Relaxed point defects in Al3Te3Sb (P-3m1)

Each is one defect in a periodic cell, named by the atoms that it adds and removes. Nearby atoms may have rearranged, and its site needn't be the most stable one. Unless it was free, the lattice is the bulk crystal's, which may come from another functional.

One Te vacancy (Al24Sb8Te23, charge +2), relaxed in r2SCAN+rVV10:
55
Lattice="-8.4387 0 7.4297 4.2193 -7.3081 7.4297 0 14.6162 7.4297" pbc="T T T"
Sb 0.01 4.847 5.069
Te -0.015 -2.62 5.824
Te -2.227 1.285 5.843
Al -1.945 6.027 6.413
Al -2.233 -1.293 6.468
Al 2.163 -1.27 6.488
Al 0.017 2.602 6.47
Al 1.459 -6.157 8.281
Al -5.684 1.179 8.335
Al -0.012 12.037 8.321
Al -1.995 8.634 8.45
Al -0.018 -2.521 8.511
Al -2.191 1.307 8.538
Al 2.244 1.278 8.523
Al -4.192 4.809 8.482
Te -2.26 13.332 9.035
Te -6.227 -1.259 9.071
Te -6.479 5.99 9.109
Te 1.96 6.048 9.113
Te -1.952 6.062 9.117
Te -4.232 9.904 9.104
Te -2.258 -1.271 9.173
Te 2.25 -1.324 9.171
Te 0.024 2.603 9.173
Sb -0.004 9.821 9.765
Sb -0.04 -4.814 9.881
Sb -4.172 2.539 9.904
Sb -4.241 -2.29 12.538
Sb -0.053 4.838 12.468
Sb -4.159 12.166 12.491
Te 1.957 8.562 13.116
Te -1.944 -6.031 13.171
Te 0.026 -2.603 13.221
Te -2.242 1.284 13.194
Te 2.244 1.296 13.185
Te -4.233 4.707 13.221
Te -6.437 8.601 13.177
Te -1.96 8.577 13.23
Al -4.222 -4.746 13.286
Te -6.202 1.289 13.252
Al 1.98 5.919 13.734
Al -0.001 2.559 13.835
Al -6.459 6.019 13.837
Al -4.202 9.871 13.829
Al -6.196 13.247 13.768
Al -2.164 -1.273 13.862
Al -1.998 5.989 13.865
Al -2.247 1.288 15.9
Al -4.25 4.729 15.919
Al -6.46 8.623 15.872
Al -2.02 8.579 15.925
Te -4.219 9.925 16.547
Te -1.997 6.012 16.574
Sb -4.208 2.437 17.255
Te -4.207 4.689 20.5

One Te vacancy (Al24Sb8Te23, charge -2), relaxed in r2SCAN+rVV10:
55
Lattice="-8.4387 0 7.4297 4.2193 -7.3081 7.4297 0 14.6162 7.4297" pbc="T T T"
Sb 0.027 4.805 5.128
Te 0.035 -2.585 5.743
Te -2.176 1.269 5.708
Al -2.234 -1.327 6.357
Al 0.047 2.493 6.43
Al -1.988 5.973 6.408
Al 2.285 -1.367 6.489
Al -6.316 1.54 7.845
Al 1.991 -5.625 8.174
Al -0.042 -2.574 8.435
Al -2.296 1.296 8.401
Al -1.992 8.631 8.446
Al -0.029 12.203 8.372
Al 2.194 1.246 8.524
Al -4.218 4.723 8.458
Te -6.273 -1.043 8.916
Te -2.201 13.618 8.966
Te -2.283 -1.281 9.063
Te -0.044 2.567 9.126
Te -1.989 6.047 9.11
Te -4.245 9.901 9.085
Te 2.196 -1.322 9.195
Te -6.449 6.009 9.165
Te 1.945 6.047 9.17
Sb -4.392 2.363 9.596
Sb -0.007 -4.843 9.747
Sb -0.072 9.89 9.75
Sb -0.013 4.837 12.55
Sb -4.147 12.002 12.488
Te -1.721 -6.267 12.702
Sb -4.214 -2.716 12.79
Te 2.254 8.568 12.912
Te -0.011 -2.602 13.183
Te -2.239 1.23 13.185
Te 2.239 1.243 13.177
Te -6.132 1.231 13.27
Te -4.219 4.698 13.277
Te -1.912 8.525 13.302
Te -6.44 8.561 13.252
Al 2.026 6.133 13.719
Al -6.14 13.31 13.663
Al -0.004 2.536 13.822
Al -2.261 -1.35 13.89
Al -6.46 5.993 13.905
Al -1.948 5.957 13.942
Al -4.165 9.804 13.909
Al -4.315 -4.561 14.799
Al -2.257 1.273 15.888
Al -4.248 4.744 15.976
Al -2.03 8.582 16
Al -6.505 8.652 15.96
Te -2.001 5.993 16.639
Te -4.264 9.917 16.597
Sb -4.24 2.409 17.24
Te -4.225 4.678 20.561

One Te vacancy (Al24Sb8Te23, charge +1, atomic moments summing to 0.4 μB), relaxed in r2SCAN+rVV10:
55
Lattice="-8.4387 0 7.4297 4.2193 -7.3081 7.4297 0 14.6162 7.4297" pbc="T T T"
Sb 0.028 4.827 5.093
Te -0.041 -2.61 5.836
Te -2.254 1.271 5.804
Al -1.951 6.016 6.397
Al -2.271 -1.301 6.464
Al 2.114 -1.255 6.522
Al -0.018 2.56 6.463
Al 2.013 -5.962 8.149
Al -6.237 1.375 8.14
Al 0.004 12.05 8.346
Al -4.217 4.784 8.448
Al -0.036 -2.517 8.537
Al -2.321 1.298 8.494
Al 2.203 1.307 8.545
Al -1.984 8.615 8.46
Te -6.276 -1.141 8.985
Te -2.17 13.453 8.996
Te -6.468 6.037 9.114
Te -1.972 6.032 9.104
Te 1.982 6.043 9.141
Te -4.219 9.92 9.079
Te -2.3 -1.283 9.181
Te 2.218 -1.276 9.21
Te -0.074 2.58 9.162
Sb 0.183 -4.87 9.741
Sb -4.412 2.468 9.727
Sb 0.01 9.809 9.76
Sb -0.048 4.833 12.482
Sb -4.165 12.137 12.478
Te -1.993 -6.073 12.898
Te 2.012 8.519 12.913
Sb -4.25 -2.598 12.961
Te 0.03 -2.595 13.17
Te -2.255 1.281 13.162
Te 2.265 1.289 13.186
Te -4.217 4.708 13.238
Te -6.42 8.592 13.226
Te -1.946 8.579 13.221
Te -6.193 1.284 13.269
Al 1.98 5.985 13.722
Al -6.193 13.313 13.702
Al 0.008 2.547 13.812
Al -2.137 -1.259 13.861
Al -6.446 6.009 13.867
Al -1.977 5.997 13.875
Al -4.178 9.874 13.855
Al -4.214 -5.03 14.038
Al -2.248 1.315 15.88
Al -4.216 4.758 15.938
Al -6.405 8.622 15.926
Al -1.911 8.608 15.913
Te -1.962 6.034 16.578
Te -4.155 9.932 16.563
Sb -4.212 2.452 17.25
Te -4.213 4.691 20.522

One Te vacancy (Al24Sb8Te23, charge -1, atomic moments summing to 0.4 μB), relaxed in r2SCAN+rVV10:
55
Lattice="-8.4387 0 7.4297 4.2193 -7.3081 7.4297 0 14.6162 7.4297" pbc="T T T"
Sb 0.014 4.813 5.109
Te -0.001 -2.591 5.8
Te -2.245 1.273 5.779
Al -2.245 -1.311 6.426
Al 0.007 2.518 6.441
Al -1.988 5.996 6.398
Al 2.25 -1.351 6.51
Al 2.122 -5.811 8.161
Al -6.318 1.511 8.16
Al -1.973 8.631 8.44
Al -0.007 12.135 8.374
Al -0.026 -2.556 8.496
Al -2.276 1.285 8.474
Al 2.225 1.264 8.513
Al -4.213 4.752 8.466
Te -6.262 -1.089 8.98
Te -2.197 13.512 8.968
Te -2.281 -1.296 9.135
Te -0.02 2.565 9.138
Te -1.972 6.049 9.1
Te 1.972 6.038 9.144
Te -4.22 9.906 9.088
Te 2.214 -1.302 9.215
Te -6.454 6.009 9.165
Sb 0.131 -4.884 9.716
Sb -4.322 2.429 9.709
Sb -0.019 9.848 9.749
Sb -0.038 4.828 12.515
Sb -4.19 12.13 12.502
Sb -4.244 -2.663 12.742
Te -2.033 -6.075 12.882
Te 2.076 8.533 12.871
Te -0.009 -2.603 13.195
Te -6.182 1.23 13.25
Te -2.251 1.22 13.194
Te 2.238 1.27 13.171
Te -4.222 4.704 13.239
Te -6.439 8.578 13.231
Te -1.952 8.575 13.231
Al 1.993 6.07 13.708
Al -6.203 13.383 13.712
Al -0.016 2.536 13.821
Al -2.266 -1.358 13.895
Al -6.456 6 13.874
Al -1.973 5.997 13.884
Al -4.19 9.868 13.869
Al -4.21 -4.867 14.33
Al -2.233 1.271 15.896
Al -4.222 4.749 15.938
Al -6.445 8.633 15.937
Al -1.948 8.611 15.931
Te -1.98 6.025 16.584
Te -4.197 9.922 16.565
Sb -4.21 2.43 17.231
Te -4.216 4.694 20.554

One Sb vacancy (Al24Sb7Te24, charge -3), loosely relaxed in r2SCAN+rVV10:
55
Lattice="-8.4387 0 7.4297 4.2193 -7.3081 7.4297 0 14.6162 7.4297" pbc="T T T"
Te 0.073 2.522 1.702
Sb -0.038 4.86 5.089
Te -2.091 1.201 5.398
Te 0.016 -2.609 5.789
Al 2.259 -1.317 6.422
Al -2.196 -1.236 6.387
Al -0.031 2.518 6.373
Al -2.059 5.957 6.443
Al -2.799 1.611 8.14
Al -4.201 4.054 8.266
Al 2.046 -5.969 8.507
Al -0.063 -2.523 8.502
Al 2.154 1.302 8.505
Al -5.563 1.62 8.496
Al -2.019 8.499 8.543
Al 0.053 12.085 8.564
Te -2.237 -1.148 9.019
Te -0.124 2.514 9.01
Te -6.383 5.997 9.044
Te 2.241 -1.299 9.106
Te -2.137 5.918 9.088
Te 1.935 6.019 9.082
Te -4.249 9.886 9.111
Te -2.254 13.34 9.127
Te -6.226 -1.168 9.174
Sb -0.032 -4.876 9.739
Sb -0.026 9.73 9.793
Sb -4.187 -2.471 12.545
Sb 0.041 4.864 12.546
Sb -4.248 12.228 12.561
Te -0.009 -2.507 12.935
Te -1.9 -5.977 13.138
Te -6.171 1.277 13.217
Te -2.229 1.293 13.182
Te -4.234 4.727 13.171
Te -6.452 8.598 13.184
Te -1.998 8.594 13.172
Te 2.069 8.596 13.218
Te 2.253 1.263 13.259
Al -2.174 -1.316 13.845
Al -6.493 6.01 13.818
Al -1.982 6.009 13.822
Al -4.227 9.918 13.837
Al -4.098 -4.749 13.937
Al 0.01 2.548 13.858
Al 2.028 6.032 13.883
Al -6.17 13.444 13.969
Al -2.275 1.235 15.905
Al -4.261 4.73 15.885
Al -6.478 8.612 15.895
Al -2.019 8.615 15.878
Te -2.022 6.024 16.521
Te -4.245 9.922 16.527
Sb -4.243 2.454 17.207
Te -4.162 4.76 20.705

One Sb vacancy (Al24Sb7Te24, charge -1), loosely relaxed in r2SCAN+rVV10:
55
Lattice="-8.4387 0 7.4297 4.2193 -7.3081 7.4297 0 14.6162 7.4297" pbc="T T T"
Sb -0.092 4.839 5.086
Te -2.233 1.137 5.593
Te 0.062 -2.64 5.706
Al -2.199 -1.42 6.35
Al 2.241 -1.272 6.396
Al -0.141 2.525 6.392
Al -2.087 5.999 6.404
Al -2.658 1.026 8.315
Al -5.248 1.85 8.339
Al -4.575 4.519 8.286
Al 0.046 -2.649 8.411
Al 2.274 -5.982 8.531
Al 2.025 1.301 8.502
Al -2.062 8.507 8.537
Al 0.157 12.095 8.582
Te -2.247 -1.514 9.041
Te 1.854 5.955 9.048
Te -6.604 6.127 9.036
Te 2.212 -1.281 9.095
Te -6.111 -1.099 9.15
Te -0.385 2.423 9.064
Te -8.091 2.589 9.112
Te -2.262 5.863 9.075
Te -4.262 9.919 9.119
Te -2.128 13.36 9.181
Sb 0.132 -4.923 9.739
Sb -0.01 9.695 9.802
Sb -4.229 -2.425 12.49
Sb -4.273 12.149 12.533
Sb 0.082 4.925 12.562
Te -0.09 -2.443 12.973
Te -4.235 4.747 13.149
Te -1.796 -5.923 13.168
Te -6.262 1.332 13.235
Te -2.256 1.407 13.158
Te -6.467 8.582 13.172
Te -1.95 8.61 13.203
Te 2.257 1.297 13.264
Te 2.166 8.618 13.253
Al -2.287 -1.182 13.772
Al -6.511 5.998 13.784
Al -1.977 6.023 13.827
Al -4.021 -4.683 13.907
Al 0.024 2.611 13.853
Al 2.092 6.047 13.92
Al -4.221 9.857 13.856
Al -6.122 13.455 13.962
Al -2.335 1.383 15.878
Al -4.303 4.746 15.862
Al -6.487 8.543 15.882
Al -1.932 8.574 15.905
Te -2.033 5.98 16.528
Te -4.224 9.801 16.551
Sb -4.372 2.477 17.21
Te -4.112 4.766 20.724

One Sb vacancy (Al24Sb7Te24, charge -2, atomic moments summing to 0.3 μB), relaxed in r2SCAN+rVV10:
55
Lattice="-8.4387 0 7.4297 4.2193 -7.3081 7.4297 0 14.6162 7.4297" pbc="T T T"
Te -0.088 2.554 1.874
Sb -0.021 4.879 5.03
Te -2.111 1.185 5.491
Te 0.029 -2.646 5.729
Te -5.922 1.427 6.125
Al -2.196 -1.337 6.344
Al 0 2.532 6.287
Al 2.268 -1.338 6.374
Al -2.021 6.017 6.363
Al -2.423 1.214 8.251
Al -4.403 4.575 8.298
Al -0.015 -2.645 8.433
Al 2.118 1.264 8.42
Al 2.012 -5.981 8.521
Al -2.09 8.513 8.477
Al 0.026 12.028 8.571
Al -4.834 2.05 8.656
Te -2.229 -1.352 9.041
Te -0.164 2.533 8.977
Te -2.151 5.907 9.047
Te 1.926 5.988 9.029
Te -6.544 6.057 9.023
Te 2.202 -1.297 9.077
Te -4.299 9.893 9.059
Te -2.292 13.303 9.081
Te -6.312 -1.319 9.348
Sb -0.088 -4.937 9.755
Sb -0.107 9.657 9.788
Sb 0.036 4.905 12.486
Sb -4.196 -2.589 12.568
Sb -4.334 12.254 12.605
Te -0.006 -2.463 12.957
Te -2.24 1.305 13.108
Te -4.232 4.718 13.118
Te -6.167 1.259 13.157
Te 2.254 1.316 13.212
Te -6.475 8.609 13.157
Te -2.003 8.617 13.172
Te 2.151 8.613 13.224
Al -2.245 -1.282 13.758
Al -0.006 2.594 13.785
Al -6.469 6.024 13.767
Al -1.992 6.021 13.783
Al 2.04 6.042 13.849
Al -4.248 9.921 13.841
Al -4.045 -4.767 14.155
Al -6.161 13.464 14.19
Al -2.315 1.301 15.819
Al -4.277 4.711 15.826
Al -6.533 8.591 15.867
Al -2.078 8.569 15.873
Te -2.038 5.969 16.482
Te -4.298 9.864 16.534
Sb -4.313 2.428 17.147
Te -4.127 4.808 20.706

One interstitial Te atom (Al24Sb8Te25, charge -2), loosely relaxed in r2SCAN+rVV10:
57
Lattice="-8.4387 0 7.4297 4.2193 -7.3081 7.4297 0 14.6162 7.4297" pbc="T T T"
Te 0.607 0.368 3.592
Sb 0.152 4.737 5.179
Al 2.023 -0.992 5.261
Te -2.159 1.318 5.985
Te 0.14 -2.647 6.135
Al -1.973 5.944 6.261
Al -2.126 -1.305 6.452
Al 0.167 2.483 6.59
Al 0.099 12.036 8.249
Al 2.011 -5.9 8.273
Al -4.291 4.668 8.442
Al -1.95 8.564 8.395
Te -5.955 -1.576 8.625
Te 4.095 -4.359 8.709
Al -2.281 1.319 8.665
Al 0.154 -2.481 8.789
Al -6.476 1.129 8.847
Te -2.114 13.401 8.849
Te -2.018 5.983 8.995
Te -6.513 6.056 8.999
Te -4.157 9.906 9.009
Te -2.229 -1.304 9.131
Al 2.221 1.169 9.084
Te 2.051 6.054 9.206
Te -0.033 2.624 9.305
Sb -0.007 9.8 9.694
Sb 0.075 -4.955 9.815
Te 2.092 -1.239 9.939
Sb -4.362 2.443 9.879
Sb -4.165 -2.354 12.225
Sb -3.978 12.149 12.347
Sb -0.019 4.875 12.453
Te 1.977 8.615 12.969
Te -2.164 1.314 13.102
Te 2.316 1.254 13.142
Te -0.037 -2.64 13.18
Te -6.372 8.571 13.209
Te -1.9 8.562 13.182
Te -1.957 -5.992 13.325
Te -4.168 4.702 13.29
Al -4.233 -4.661 13.535
Al -6.117 13.3 13.456
Al 2.038 6.049 13.632
Al -2.275 -1.272 13.724
Al 0.082 2.566 13.749
Al -4.124 9.906 13.781
Te -5.929 1.285 13.927
Al -6.391 6.001 13.937
Al -1.93 5.999 13.885
Al -2.21 1.326 15.815
Al -6.405 8.622 15.903
Al -1.896 8.58 15.887
Al -4.163 4.726 15.992
Te -4.129 9.872 16.484
Te -1.902 6.009 16.581
Sb -4.026 2.474 17.367
Te -4.198 4.706 20.4

One interstitial Te atom (Al24Sb8Te25, charge -1, atomic moments summing to 0.6 μB), relaxed in r2SCAN+rVV10:
57
Lattice="-8.4387 0 7.4297 4.2193 -7.3081 7.4297 0 14.6162 7.4297" pbc="T T T"
Te 0.748 0.263 3.587
Sb 0.131 4.754 5.172
Al 2.089 -1.09 5.348
Te -2.136 1.315 5.945
Te 0.125 -2.674 6.131
Al -1.966 5.965 6.291
Al -2.127 -1.3 6.46
Al 0.126 2.554 6.646
Al 0.065 12.004 8.236
Al 2 -5.924 8.285
Al -4.267 4.695 8.441
Al -1.963 8.566 8.413
Al -2.27 1.308 8.636
Te 4.111 -4.404 8.743
Te -6.02 -1.514 8.694
Al -6.397 1.225 8.748
Al 0.141 -2.504 8.79
Te -2.121 13.384 8.899
Al 2.172 1.139 9.006
Te -6.509 6.042 9.005
Te -1.998 5.987 9.018
Te -4.174 9.905 9.039
Te -2.233 -1.303 9.135
Te 2.027 6.049 9.171
Te -0.043 2.609 9.337
Sb -0.005 9.793 9.702
Sb 0.068 -4.969 9.826
Te 2.111 -1.257 9.874
Sb -4.315 2.465 9.871
Sb -4.112 -2.386 12.24
Sb -4.021 12.175 12.396
Sb -0.002 4.881 12.477
Te 1.992 8.605 12.989
Te -2.163 1.316 13.114
Te -0.01 -2.635 13.179
Te 2.314 1.267 13.159
Te -6.387 8.585 13.184
Te -1.904 8.575 13.184
Te -1.93 -5.97 13.294
Te -4.166 4.718 13.261
Al -6.157 13.332 13.491
Al -4.22 -4.678 13.557
Al -2.237 -1.267 13.736
Al 2.05 6.045 13.661
Te -5.974 1.321 13.821
Al 0.079 2.571 13.774
Al -4.139 9.897 13.776
Al -6.389 6.015 13.904
Al -1.934 6.011 13.881
Al -2.206 1.313 15.826
Al -6.414 8.619 15.886
Al -1.914 8.59 15.889
Al -4.181 4.738 15.962
Te -4.153 9.889 16.479
Te -1.929 6.016 16.579
Sb -4.097 2.454 17.293
Te -4.197 4.707 20.388

One interstitial Sb atom (Al24Sb9Te24, charge +1), relaxed in r2SCAN+rVV10:
57
Lattice="-8.4387 0 7.4297 4.2193 -7.3081 7.4297 0 14.6162 7.4297" pbc="T T T"
Sb 0.76 -0.156 2.808
Sb -0.009 4.883 5.028
Te -2.28 1.266 5.716
Te 0.036 -2.616 5.814
Al -2.207 -1.31 6.407
Al -0.072 2.611 6.382
Al -1.999 5.993 6.379
Al 2.231 -1.224 6.452
Al 1.883 -5.793 8.327
Al 0.131 11.652 8.264
Al -2.358 1.301 8.42
Al -4.284 4.723 8.422
Al -2.08 8.507 8.428
Al -0.035 -2.57 8.497
Al 2.103 1.411 8.489
Al -6.52 1.617 8.58
Te 3.902 -4.196 8.894
Te -5.942 -1.937 8.944
Te -6.491 6.065 9.039
Te -2.268 -1.274 9.099
Te 2.116 -1.132 9.147
Te -0.156 2.664 9.078
Te 1.97 5.935 9.066
Te -2.038 5.96 9.087
Te -4.229 9.9 9.097
Te -1.849 13.494 9.135
Sb -0.088 -4.887 9.813
Sb -4.322 2.461 9.803
Sb -0.086 9.564 9.797
Sb -4.247 -2.3 12.43
Sb -4.158 12.134 12.479
Sb 0.103 4.909 12.599
Te -2.223 1.344 13.129
Te 1.961 8.605 13.074
Te -0.024 -2.595 13.152
Te 2.244 1.27 13.171
Te -6.225 1.366 13.212
Te -4.187 4.717 13.156
Te -6.453 8.579 13.169
Te -1.963 8.579 13.166
Te -2.046 -6.015 13.373
Al -4.306 -4.616 13.693
Al -2.222 -1.235 13.772
Al 0.028 2.567 13.831
Al -6.439 5.987 13.794
Al -1.966 6.01 13.83
Al 2.153 6.076 13.793
Al -4.207 9.841 13.832
Al -6.16 13.289 13.764
Al -2.266 1.333 15.833
Al -4.195 4.72 15.857
Al -6.488 8.501 15.868
Al -1.966 8.501 15.852
Te -1.921 5.943 16.53
Te -4.2 9.707 16.545
Sb -4.254 2.441 17.189
Te -4.168 4.679 20.487

One interstitial Sb atom (Al24Sb9Te24, charge +3), relaxed in r2SCAN+rVV10:
57
Lattice="-8.4387 0 7.4297 4.2193 -7.3081 7.4297 0 14.6162 7.4297" pbc="T T T"
Te -0.002 2.565 1.653
Te -0.009 -2.58 5.716
Te -2.234 1.306 5.777
Sb -0.017 4.866 6.135
Al 2.247 -1.369 6.399
Al -2.255 -1.322 6.351
Al 0.016 2.267 6.685
Al -2.276 6.148 6.684
Al 1.978 -5.995 8.368
Al -0.024 -2.6 8.411
Al -2.429 1.192 8.444
Al -6.243 1.26 8.424
Al -1.973 8.844 8.407
Al 0.018 12.082 8.386
Al 2.441 1.148 8.46
Al -4.459 4.605 8.453
Te -2.24 13.33 8.949
Te -6.177 -1.309 9.042
Te -4.267 10.046 8.95
Te -2.305 -1.368 9.055
Te 2.262 -1.4 9.117
Te -6.614 6.002 9.087
Sb -0.022 4.894 9.407
Te -2.619 6.389 9.432
Te 0.03 1.929 9.464
Sb 0.006 -4.888 9.748
Sb 0.004 9.824 9.822
Sb -4.288 2.398 9.86
Sb -4.247 -2.463 12.418
Sb -4.215 12.216 12.369
Sb 0.022 4.894 12.51
Te -2.272 1.26 13.14
Te 2.004 8.639 13.087
Te -1.967 8.653 13.087
Te -1.956 -6.001 13.16
Te -0.037 -2.608 13.214
Te -6.186 1.259 13.23
Te 2.268 1.265 13.164
Te -4.245 4.695 13.159
Te -6.445 8.596 13.179
Al -0.024 2.509 13.701
Al -2.039 6.1 13.7
Al 2.113 6.088 13.703
Al -4.192 9.961 13.746
Al -4.193 -4.722 13.801
Al -2.32 -1.325 13.8
Al -6.168 13.336 13.765
Al -6.203 6.164 14.094
Al -2.209 1.264 15.845
Al -4.017 4.601 15.832
Al -1.964 8.636 15.793
Al -6.447 8.829 15.846
Te -1.866 6.026 16.378
Te -4.163 9.998 16.448
Te -5.855 6.332 16.855
Sb -4.146 2.405 17.274
Te -4.174 4.692 20.542

One interstitial Sb atom (Al24Sb9Te24, charge -1), relaxed in r2SCAN+rVV10:
57
Lattice="-8.4387 0 7.4297 4.2193 -7.3081 7.4297 0 14.6162 7.4297" pbc="T T T"
Sb 0.988 -0.575 2.676
Sb -0.041 4.893 5.066
Te -2.256 1.237 5.73
Te 0.079 -2.646 5.809
Al -2.146 -1.336 6.449
Al 2.27 -1.23 6.35
Al -0.058 2.592 6.391
Al -2.019 6.035 6.399
Al 1.875 -5.964 8.366
Al -2.317 1.301 8.434
Al -4.247 4.724 8.445
Al -2 8.623 8.446
Al 0.164 -2.607 8.475
Al 2.152 1.376 8.486
Al -6.466 1.339 8.581
Al -0.2 12.239 8.595
Te -5.357 -1.736 8.74
Te 3.947 -4.399 8.914
Te -1.982 -1.253 9.139
Te 2.329 -1.185 9.063
Te -0.103 2.655 9.081
Te -6.478 6.036 9.063
Te -2.03 6.044 9.097
Te 1.869 6.088 9.076
Te -4.254 9.881 9.076
Sb -0.048 -4.886 9.798
Sb -4.317 2.434 9.759
Sb -0.064 9.835 9.772
Sb -4.213 -2.38 12.398
Sb -0.052 4.825 12.436
Sb -4.066 12.113 12.458
Te 1.919 8.621 13.074
Te -0.012 -2.589 13.168
Te -2.257 1.294 13.154
Te 2.233 1.3 13.172
Te -6.207 1.378 13.242
Te -4.307 4.739 13.17
Te -1.957 8.512 13.17
Te -6.445 8.67 13.178
Te -2.039 -6.022 13.322
Al -4.304 -4.684 13.718
Al 1.906 6.058 13.739
Al -6.107 13.278 13.737
Al -2.249 -1.293 13.794
Al -0.014 2.568 13.811
Al -2.018 5.932 13.825
Al -6.512 6.088 13.814
Al -4.149 9.859 13.864
Al -2.3 1.321 15.856
Al -4.349 4.766 15.871
Al -1.917 8.456 15.859
Al -6.509 8.692 15.882
Te 1.563 6.082 16.366
Te -2.059 5.89 16.527
Te -4.122 9.686 16.559
Sb -4.27 2.49 17.215
Te -4.239 4.779 20.765

One interstitial Sb atom (Al24Sb9Te24, charge -3), loosely relaxed in r2SCAN+rVV10:
57
Lattice="-8.4387 0 7.4297 4.2193 -7.3081 7.4297 0 14.6162 7.4297" pbc="T T T"
Te -0.167 2.377 1.665
Sb 0.037 4.81 5.037
Te -2.022 1.108 5.561
Te 0.128 -2.681 5.709
Al 2.331 -1.377 6.384
Al 0.088 2.499 6.384
Al -1.97 5.949 6.367
Al -2.085 -1.36 6.524
Al -2.508 2.2 8.039
Al -3.941 4.349 8.141
Al 1.914 -6.192 8.321
Al 0.155 -2.822 8.406
Al -2.067 8.551 8.431
Al -0.108 11.903 8.379
Al 2.244 1.187 8.473
Al -6.079 1.274 8.651
Te -6.422 6.194 8.926
Te 0.059 2.525 9.044
Te -2.023 6.01 9.036
Te -2.356 13.164 8.975
Te -2.045 -1.724 9.072
Te 2.343 -1.413 9.062
Te 1.886 5.987 9.1
Te -4.24 9.926 9.103
Te -6.448 -1.396 9.183
Sb -0.091 9.663 9.749
Sb 0.054 -5.082 9.768
Sb -3.718 0.828 9.904
Sb -5.244 3.296 10.169
Sb -4.129 -2.493 12.482
Sb -0.048 4.884 12.514
Sb -4.163 12.212 12.616
Te -0.023 -2.443 12.92
Te -2.235 1.428 13.116
Te 2.09 8.524 13.056
Te -6.091 1.219 13.214
Te 2.228 1.28 13.174
Te -6.459 8.576 13.185
Te -4.184 4.757 13.278
Te -1.996 8.615 13.253
Te -1.831 -5.995 13.381
Al 2.031 5.962 13.736
Al -2.192 -1.178 13.757
Al 0.007 2.586 13.842
Al -6.471 5.991 13.834
Al -4.142 -4.754 13.896
Al -4.248 9.903 13.887
Al -1.96 6.042 13.954
Al -6.155 13.337 13.974
Al -2.293 1.398 15.811
Al -6.523 8.546 15.887
Al -2.059 8.623 15.949
Al -4.282 4.747 15.959
Te -4.331 9.858 16.576
Te -2.068 6.043 16.652
Sb -4.249 2.447 17.218
Te -4.146 4.721 20.545

One interstitial Sb atom (Al24Sb9Te24, charge +2, atomic moments summing to 0.4 μB), loosely relaxed in r2SCAN+rVV10:
57
Lattice="-8.4387 0 7.4297 4.2193 -7.3081 7.4297 0 14.6162 7.4297" pbc="T T T"
Te 0.029 2.542 1.651
Te -0.022 -2.592 5.728
Te -2.208 1.315 5.827
Sb -0.087 4.889 6.146
Al 2.243 -1.391 6.391
Al -2.252 -1.307 6.378
Al 0.057 2.284 6.723
Al -2.333 6.208 6.688
Al 1.993 -6.011 8.369
Al -0.015 -2.602 8.426
Al -6.195 1.251 8.434
Al -4.474 4.625 8.442
Al -1.997 8.926 8.371
Al 0.047 12.061 8.383
Al 2.487 1.074 8.473
Al -2.299 1.213 8.511
Te -6.149 -1.321 9.038
Te -6.666 6.004 9.041
Te -2.206 13.314 8.951
Te 2.313 -1.494 9.094
Te -2.287 -1.367 9.077
Sb -0.407 4.96 9.26
Te 0.163 1.977 9.441
Te -2.771 6.536 9.404
Sb 0.024 -4.895 9.744
Sb -4.236 2.42 9.843
Sb 0.017 9.796 9.8
Sb -4.254 -2.487 12.415
Sb -0.012 4.926 12.429
Sb -4.201 12.2 12.397
Te -2.268 1.26 13.112
Te 2.236 1.301 13.135
Te 2.021 8.617 13.091
Te -1.984 8.653 13.113
Te -1.93 -6.011 13.167
Te -0.045 -2.597 13.199
Te -6.165 1.238 13.236
Te -4.217 4.698 13.196
Te -6.454 8.57 13.226
Al -0.052 2.581 13.664
Al -1.998 6.095 13.737
Al 2.071 6.05 13.69
Al -4.176 -4.742 13.803
Al -2.33 -1.318 13.77
Al -4.213 9.944 13.779
Al -6.161 13.326 13.765
Al -6.221 6.117 14.128
Al -2.199 1.271 15.815
Al -1.97 8.641 15.817
Al -3.961 4.648 15.876
Al -6.404 8.712 15.91
Te -0.087 2.808 16.343
Te -1.794 6.062 16.412
Te -4.165 9.989 16.476
Te -5.928 6.191 16.83
Sb -4.109 2.397 17.249
Te -4.172 4.696 20.538

One interstitial Sb atom (Al24Sb9Te24, charge -2, atomic moments summing to 0.4 μB), loosely relaxed in r2SCAN+rVV10:
57
Lattice="-8.4387 0 7.4297 4.2193 -7.3081 7.4297 0 14.6162 7.4297" pbc="T T T"
Te -0.189 2.451 1.682
Sb 0.027 4.809 5.039
Te -2.045 1.112 5.577
Te 0.117 -2.686 5.716
Al 2.313 -1.379 6.404
Al 0.067 2.509 6.398
Al -1.976 5.964 6.357
Al -2.084 -1.367 6.522
Al -2.53 2.173 8.045
Al -3.927 4.334 8.151
Al 1.911 -6.178 8.327
Al 0.127 -2.817 8.415
Al -2.06 8.554 8.432
Al -0.061 11.915 8.378
Al 2.214 1.186 8.504
Al -6.255 1.245 8.67
Te -6.425 6.184 8.929
Te -2.019 6.002 9.038
Te -2.297 13.183 8.995
Te -2.057 -1.69 9.081
Te 2.31 -1.414 9.082
Te 0.01 2.513 9.065
Te 1.894 5.976 9.072
Te -4.242 9.929 9.079
Te -6.354 -1.398 9.178
Sb -0.061 9.667 9.742
Sb 0.042 -5.076 9.777
Sb -3.75 0.887 10.028
Sb -5.272 3.256 10.2
Sb -4.139 -2.474 12.482
Sb -0.014 4.888 12.485
Sb -4.145 12.198 12.588
Te -0.021 -2.461 12.927
Te -2.219 1.416 13.124
Te 2.1 8.533 13.066
Te -6.118 1.219 13.248
Te 2.246 1.283 13.168
Te -4.179 4.757 13.243
Te -6.45 8.581 13.167
Te -1.976 8.608 13.227
Te -1.828 -5.986 13.418
Al 2.045 5.967 13.742
Al -2.182 -1.19 13.759
Al 0.028 2.597 13.822
Al -6.466 5.997 13.809
Al -4.154 -4.732 13.879
Al -1.945 6.034 13.907
Al -4.231 9.888 13.865
Al -6.133 13.323 13.933
Al -2.303 1.389 15.827
Al -4.276 4.735 15.933
Al -6.5 8.54 15.869
Al -2.043 8.596 15.925
Te -2.043 6.016 16.604
Te -4.304 9.849 16.56
Sb -4.261 2.45 17.219
Te -4.13 4.725 20.547
